Relaxed structures: P63/mmc WSe2(0001) on P31c Ge3N4(10-10)

10 cells of WSe2(0001) on 2 of Ge3N4(10-10), with [1-100] along [0001]; the film is strained by +3.9% and −0.5% in the plane and −0.4% along its normal. The learned potential PET-MAD placed the film on the substrate, for up to three pairs of terminations. DFT then relaxed up to 6 Å on each side of the interface, with the rest of the substrate held and the rest of the film rigid, and the same atoms of each slab alone.

The interface (72 Ge, 96 N, 80 Se and 40 W atoms), relaxed in r2SCAN+rVV10:
288
Lattice="5.9356 0 0 0 16.4147 0 0 0 60.48" pbc="T T F"
Ge 5.858 0.799 7.388
Ge 5.858 9.007 7.388
N 1.714 1.063 7.534
N 1.714 9.271 7.534
N 2.252 4.078 7.743
N 2.252 12.286 7.743
N 4.511 1.734 8.018
N 0.108 7.285 7.969
N 4.511 9.942 8.018
N 0.108 15.492 7.969
Ge 2.747 2.467 8.082
Ge 2.747 10.674 8.082
N 3.145 6.63 8.36
N 3.145 14.837 8.36
Ge 1.814 7.738 8.629
Ge 1.814 15.945 8.629
Ge 2.812 4.948 9.205
Ge 4.748 6.827 9.192
Ge 2.812 13.155 9.205
Ge 4.748 15.034 9.192
Ge 4.685 1.698 9.931
N 4.598 5.161 9.917
Ge 4.685 9.905 9.931
N 4.598 13.368 9.917
N 3.068 2.528 10.032
N 3.068 10.736 10.032
N 1.698 0.004 10.404
N 0.208 2.604 10.439
N 1.698 8.212 10.404
N 4.726 8.18 10.439
N 0.208 10.812 10.439
N 4.726 16.387 10.439
N 1.564 5.278 10.581
N 1.564 13.486 10.581
Ge 5.91 4.372 10.918
Ge 5.91 12.579 10.918
Ge 1.727 1.727 10.984
Ge 1.727 9.935 10.984
Ge 1.751 6.816 11.566
Ge 1.751 15.023 11.566
Ge 4.731 7.851 12.211
Ge 4.731 16.058 12.211
N 0.26 6.886 12.628
N 3.227 6.915 12.645
N 0.26 15.093 12.628
N 3.227 15.122 12.645
N 5.563 4.104 12.742
N 5.563 12.311 12.742
N 1.616 1.777 12.814
N 1.616 9.984 12.814
N 4.583 1.226 13.132
N 4.583 9.433 13.132
Ge 5.935 2.436 13.422
Ge 5.935 10.643 13.422
Ge 5.935 5.526 13.846
Ge 5.935 13.734 13.846
Ge 2.967 1.423 14.007
Ge 2.967 9.63 14.007
Ge 2.967 6.54 14.432
Ge 2.967 14.747 14.432
N 1.616 5.329 14.721
N 1.616 13.537 14.721
N 4.583 5.88 15.039
N 4.583 14.088 15.039
N 2.595 0 15.111
N 2.595 8.207 15.111
N 0.26 2.811 15.209
N 3.227 2.782 15.225
N 0.26 11.019 15.209
N 3.227 10.99 15.225
Ge 1.762 3.767 15.68
Ge 1.762 11.975 15.68
Ge 4.73 2.712 16.289
Ge 4.73 10.92 16.289
Ge 2.967 0.245 16.895
Ge 4.73 5.831 16.872
Ge 2.967 8.452 16.895
Ge 4.73 14.039 16.872
N 4.583 1.101 17.163
N 4.583 9.309 17.163
N 1.767 4.104 17.481
N 4.735 4.104 17.481
N 0.26 6.717 17.497
N 3.227 6.717 17.464
N 1.767 12.311 17.481
N 4.735 12.311 17.481
N 0.26 14.925 17.497
N 3.227 14.925 17.464
N 1.616 1.101 17.799
N 1.616 9.309 17.799
Ge 5.935 0.245 18.066
Ge 1.762 5.831 18.09
Ge 5.935 8.452 18.066
Ge 1.762 14.039 18.09
Ge 1.762 2.712 18.672
Ge 1.762 10.92 18.672
Ge 4.73 3.767 19.282
Ge 4.73 11.975 19.282
N 0.26 2.782 19.736
N 0.26 10.99 19.736
N 5.563 0 19.85
N 3.227 2.811 19.753
N 5.563 8.207 19.85
N 3.227 11.019 19.753
N 1.616 5.88 19.922
N 1.616 14.088 19.922
N 4.583 5.329 20.24
N 4.583 13.537 20.24
Ge 5.935 6.54 20.53
Ge 5.935 14.747 20.53
Ge 5.935 1.423 20.954
Ge 5.935 9.63 20.954
Ge 2.967 5.526 21.115
Ge 2.967 13.734 21.115
Ge 2.967 2.436 21.539
Ge 2.967 10.643 21.539
N 1.616 1.226 21.829
N 1.616 9.433 21.829
N 4.583 1.777 22.147
N 4.583 9.984 22.147
N 2.595 4.104 22.219
N 2.595 12.311 22.219
N 0.26 6.915 22.317
N 3.227 6.886 22.333
N 0.26 15.122 22.317
N 3.227 15.093 22.333
Ge 1.764 7.856 22.758
Ge 1.762 16.061 22.765
Ge 4.718 6.816 23.389
Ge 4.72 15.013 23.403
Ge 4.699 1.728 23.978
Ge 2.933 4.368 24.039
Ge 4.704 9.947 23.984
Ge 2.927 12.582 24.056
N 4.507 5.296 24.399
N 4.517 13.492 24.421
N 3.18 2.606 24.516
N 1.783 8.181 24.527
N 4.69 8.216 24.54
N 3.178 10.818 24.536
N 1.762 16.39 24.538
N 4.681 0.001 24.557
N 0.103 2.538 24.925
N 1.615 5.159 25.021
N 0.113 10.729 24.961
Ge 1.73 1.704 25.063
Ge 1.742 9.893 25.096
N 1.63 13.387 25.075
Ge 5.779 4.947 25.741
Ge 1.79 6.815 25.758
Ge 5.785 13.138 25.784
Ge 1.769 15.058 25.813
Ge 4.765 7.722 26.303
Ge 4.76 15.957 26.334
N 0.182 6.629 26.596
N 0.154 14.832 26.643
N 1.569 1.779 26.94
Ge 5.735 2.465 26.857
Ge 5.708 10.617 26.89
N 3.092 7.204 26.978
N 1.54 9.871 26.983
N 3.06 15.546 27.028
N 5.259 4.092 27.24
N 5.276 12.256 27.275
N 4.681 1.087 27.377
N 4.624 9.242 27.374
Ge 2.896 0.868 27.664
Ge 2.857 8.9 27.675
Se 2.956 4.851 30.021
Se 5.925 6.508 30.044
Se 5.932 3.195 30.08
Se 2.915 1.498 30.181
Se 2.911 8.224 30.173
Se 5.924 9.85 30.168
Se 2.961 11.47 30.164
Se 0.005 13.079 30.181
Se 2.956 14.659 30.187
Se 5.932 16.287 30.154
W 3.967 3.24 31.706
W 0.997 4.861 31.697
W 3.965 6.473 31.689
W 0.938 1.56 31.782
W 0.932 8.145 31.762
W 3.969 9.83 31.804
W 1.006 11.441 31.84
W 3.978 13.063 31.845
W 3.981 16.302 31.808
W 1.005 14.702 31.853
Se 2.952 4.863 33.349
Se 2.954 1.602 33.376
Se 5.905 3.251 33.378
Se 5.896 6.47 33.367
Se 2.946 8.109 33.363
Se 5.922 9.769 33.456
Se 2.968 11.419 33.485
Se 0.001 13.065 33.499
Se 2.975 14.709 33.49
Se 5.921 16.362 33.474
Se 4.854 1.58 36.734
Se 1.886 3.222 36.734
Se 4.854 4.863 36.734
Se 1.886 6.505 36.734
Se 4.854 8.146 36.734
Se 1.886 9.788 36.734
Se 4.854 11.429 36.734
Se 1.886 13.071 36.734
Se 4.854 14.712 36.734
Se 1.886 16.354 36.734
W 0.882 1.581 38.382
W 3.85 3.223 38.382
W 0.882 4.864 38.382
W 3.85 6.505 38.382
W 0.882 8.147 38.382
W 3.85 9.788 38.382
W 0.882 11.43 38.382
W 3.85 13.071 38.382
W 0.882 14.713 38.382
W 3.85 16.354 38.382
Se 4.853 1.581 40.03
Se 1.886 3.223 40.03
Se 4.853 4.864 40.03
Se 1.886 6.506 40.03
Se 4.853 8.147 40.03
Se 1.886 9.789 40.03
Se 4.853 11.43 40.03
Se 1.886 13.072 40.03
Se 4.853 14.713 40.03
Se 1.886 16.355 40.03
Se 0.87 1.596 43.251
Se 3.838 3.238 43.251
Se 0.87 4.879 43.251
Se 3.838 6.521 43.251
Se 0.87 8.162 43.251
Se 3.838 9.804 43.251
Se 0.87 11.445 43.251
Se 3.838 13.087 43.251
Se 0.87 14.728 43.251
Se 3.838 16.37 43.251
W 4.841 1.596 44.899
W 1.874 3.237 44.899
W 4.841 4.878 44.899
W 1.874 6.52 44.899
W 4.841 8.161 44.899
W 1.874 9.803 44.899
W 4.841 11.444 44.899
W 1.874 13.086 44.899
W 4.841 14.727 44.899
W 1.874 16.369 44.899
Se 0.871 1.595 46.547
Se 3.838 3.237 46.547
Se 0.871 4.878 46.547
Se 3.838 6.52 46.547
Se 0.871 8.161 46.547
Se 3.838 9.803 46.547
Se 0.871 11.444 46.547
Se 3.838 13.086 46.547
Se 0.871 14.727 46.547
Se 3.838 16.369 46.547
Se 4.88 1.589 49.88
Se 1.913 3.23 49.88
Se 4.88 4.872 49.88
Se 1.913 6.513 49.88
Se 4.88 8.155 49.88
Se 1.913 9.796 49.88
Se 4.88 11.437 49.88
Se 1.913 13.079 49.88
Se 4.88 14.72 49.88
Se 1.913 16.362 49.88
W 0.91 1.59 51.521
W 3.877 3.231 51.521
W 0.91 4.873 51.521
W 3.877 6.514 51.521
W 0.91 8.155 51.521
W 3.877 9.797 51.521
W 0.91 11.438 51.521
W 3.877 13.08 51.521
W 0.91 14.721 51.521
W 3.877 16.363 51.521
Se 4.877 1.59 53.166
Se 1.91 3.231 53.166
Se 4.877 4.873 53.166
Se 1.91 6.514 53.166
Se 4.877 8.156 53.166
Se 1.91 9.797 53.166
Se 4.877 11.439 53.166
Se 1.91 13.08 53.166
Se 4.877 14.722 53.166
Se 1.91 16.363 53.166

The strained slab of P63/mmc WSe2(0001) alone (80 Se and 40 W atoms), relaxed in r2SCAN+rVV10:
120
Lattice="5.9356 0 0 0 16.4147 0 0 0 36" pbc="T T F"
Se 2.99 1.602 6.505
Se 0.023 3.243 6.505
Se 2.99 4.885 6.505
Se 0.023 6.526 6.505
Se 2.99 8.167 6.505
Se 0.023 9.808 6.505
Se 2.99 11.45 6.505
Se 0.023 13.091 6.505
Se 2.99 14.733 6.505
Se 0.023 16.375 6.505
W 1.026 1.602 8.15
W 3.994 3.243 8.15
W 1.027 4.885 8.15
W 3.994 6.526 8.15
W 1.027 8.167 8.15
W 3.994 9.808 8.15
W 1.026 11.45 8.15
W 3.994 13.091 8.15
W 1.026 14.733 8.15
W 3.994 16.375 8.15
Se 2.991 1.602 9.794
Se 0.023 3.243 9.794
Se 2.991 4.885 9.794
Se 0.023 6.526 9.794
Se 2.991 8.167 9.794
Se 0.023 9.808 9.794
Se 2.991 11.45 9.794
Se 0.023 13.091 9.794
Se 2.991 14.733 9.794
Se 0.023 16.375 9.793
Se 4.941 1.597 13.029
Se 1.973 3.239 13.029
Se 4.941 4.88 13.029
Se 1.973 6.522 13.029
Se 4.941 8.163 13.029
Se 1.973 9.805 13.029
Se 4.941 11.446 13.029
Se 1.973 13.088 13.029
Se 4.941 14.729 13.029
Se 1.973 16.371 13.029
W 0.969 1.598 14.677
W 3.937 3.24 14.677
W 0.969 4.881 14.677
W 3.937 6.523 14.677
W 0.969 8.164 14.677
W 3.937 9.806 14.677
W 0.969 11.447 14.677
W 3.937 13.089 14.677
W 0.969 14.73 14.677
W 3.937 16.372 14.677
Se 4.941 1.599 16.325
Se 1.973 3.24 16.325
Se 4.941 4.881 16.325
Se 1.973 6.523 16.325
Se 4.941 8.164 16.325
Se 1.973 9.806 16.325
Se 4.941 11.447 16.325
Se 1.973 13.089 16.325
Se 4.941 14.73 16.325
Se 1.973 16.372 16.325
Se 0.957 1.614 19.547
Se 3.925 3.255 19.547
Se 0.957 4.897 19.547
Se 3.925 6.538 19.547
Se 0.957 8.18 19.547
Se 3.925 9.821 19.547
Se 0.957 11.462 19.547
Se 3.925 13.104 19.547
Se 0.957 14.745 19.547
Se 3.925 16.387 19.547
W 4.928 1.613 21.194
W 1.961 3.254 21.194
W 4.928 4.896 21.194
W 1.961 6.537 21.194
W 4.928 8.179 21.194
W 1.961 9.82 21.194
W 4.928 11.462 21.194
W 1.961 13.103 21.194
W 4.928 14.745 21.194
W 1.961 16.386 21.194
Se 0.958 1.613 22.843
Se 3.925 3.254 22.843
Se 0.958 4.896 22.843
Se 3.925 6.537 22.843
Se 0.958 8.178 22.843
Se 3.925 9.82 22.843
Se 0.958 11.461 22.843
Se 3.925 13.103 22.843
Se 0.958 14.744 22.843
Se 3.925 16.386 22.843
Se 4.968 1.606 26.175
Se 2 3.247 26.175
Se 4.968 4.889 26.175
Se 2 6.53 26.175
Se 4.968 8.172 26.175
Se 2 9.813 26.175
Se 4.968 11.455 26.175
Se 2 13.096 26.175
Se 4.968 14.738 26.175
Se 2 16.379 26.175
W 0.997 1.607 27.816
W 3.965 3.248 27.816
W 0.997 4.89 27.816
W 3.965 6.531 27.816
W 0.997 8.173 27.816
W 3.965 9.814 27.816
W 0.997 11.456 27.816
W 3.965 13.097 27.816
W 0.997 14.739 27.816
W 3.965 16.38 27.816
Se 4.965 1.607 29.461
Se 1.997 3.249 29.461
Se 4.965 4.89 29.461
Se 1.997 6.532 29.461
Se 4.965 8.173 29.461
Se 1.997 9.814 29.461
Se 4.965 11.456 29.461
Se 1.997 13.097 29.461
Se 4.965 14.739 29.461
Se 1.997 16.38 29.461
